Relaxed surfaces of LuZnAsO (P4/nmm)

Miller indices refer to the conventional cell with roughly a = 3.9 Å, c = 8.9 Å. A slab's termination, or an adsorbate's site, needn't be the most stable one. Unless it was free, the lattice is the bulk crystal's, which may come from another functional.

A (102) slab (8 As, 8 Lu, 8 O and 8 Zn atoms), relaxed in r2SCAN:
32
Lattice="3.8799 0 0 0 11.7345 0 0 0 25.4266" pbc="T T F"
O 0.97 3.82 7.758
As 0.97 7.33 7.823
Zn 0.97 9.855 7.783
Lu 2.91 4.578 8.444
As 2.91 11.145 8.414
Lu 0.97 1.802 8.586
Zn 2.91 8.415 8.909
O 2.91 2.596 9.219
Zn 0.97 7.268 10.363
O 0.97 1.387 10.68
As 0.97 4.784 10.92
Lu 0.97 11.012 11.289
Lu 2.91 2.15 11.399
As 2.91 8.502 11.509
O 2.91 0.063 11.996
Zn 2.91 6.037 11.984
Zn 0.97 4.604 13.443
O 0.97 10.578 13.431
As 0.97 2.138 13.918
Lu 0.97 8.49 14.028
Lu 2.91 11.363 14.138
As 2.91 5.856 14.506
O 2.91 9.253 14.746
Zn 2.91 3.372 15.063
O 0.97 8.045 16.208
Zn 0.97 2.225 16.518
Lu 2.91 8.838 16.841
Lu 0.97 6.063 16.983
As 0.97 11.23 17.012
Zn 2.91 0.786 17.644
As 2.91 3.31 17.604
O 2.91 6.82 17.668

A (103) slab (10 As, 10 Lu, 10 O and 10 Zn atoms), relaxed in r2SCAN with the first 14 atoms held:
40
Lattice="3.8799 0 0 0 14.5934 0 0 0 27.0677" pbc="T T F"
As 2.91 3.969 11.383
Lu 0.97 6.557 11.589
Lu 2.91 9.371 12.094
As 0.97 11.96 12.301
O 2.91 7.191 12.427
Zn 0.97 14.487 12.427
O 0.97 5.643 13.597
Zn 2.91 12.94 13.597
As 2.91 0.874 13.723
Lu 0.97 3.463 13.93
Lu 2.91 6.276 14.434
As 0.97 8.865 14.641
O 2.91 4.096 14.767
Zn 0.97 11.393 14.767
As 0.97 3.835 7.519
Zn 0.97 6.225 7.948
As 2.91 7.399 8.775
Zn 2.91 4.639 8.902
O 0.97 11.765 8.92
Lu 0.97 9.626 9.345
Lu 2.91 12.405 9.717
Zn 0.97 2.957 9.85
As 0.97 0.415 9.961
O 2.91 10.316 10.139
Zn 2.91 1.442 11.139
O 0.97 8.749 11.314
O 0.97 2.601 15.991
Zn 2.91 9.771 16.003
As 2.91 12.358 16.07
Lu 0.97 0.463 16.202
Lu 2.91 3.311 16.724
O 2.91 1.115 17.21
Zn 0.97 8.304 17.153
As 0.97 5.587 17.311
Zn 2.91 6.731 18.157
O 0.97 13.979 18.207
Lu 0.97 11.725 18.404
As 2.91 9.183 18.501
Lu 2.91 14.398 18.943
O 2.91 12.321 19.269

A (101) slab (6 As, 6 Lu, 6 O and 6 Zn atoms), relaxed in r2SCAN:
24
Lattice="3.8799 0 0 0 9.6196 0 0 0 25.4269" pbc="T T F"
As 0.97 5.774 7.464
Zn 2.91 6.981 8.079
O 0.97 2.583 8.352
Lu 2.91 3.571 8.696
Lu 0.97 1.014 9.796
Zn 0.97 6.703 9.823
O 2.91 1.971 10.147
As 2.91 8.328 10.326
As 0.97 4.58 11.259
Zn 2.91 6.16 11.753
O 0.97 1.332 11.925
Lu 2.91 2.301 12.301
Lu 0.97 9.114 13.126
O 2.91 0.463 13.502
Zn 0.97 5.255 13.674
As 2.91 6.835 14.168
As 0.97 3.087 15.101
O 0.97 9.444 15.28
Lu 2.91 0.781 15.631
Zn 2.91 4.712 15.603
Lu 0.97 7.844 16.731
O 2.91 8.832 17.075
Zn 0.97 4.433 17.348
As 2.91 5.641 17.963
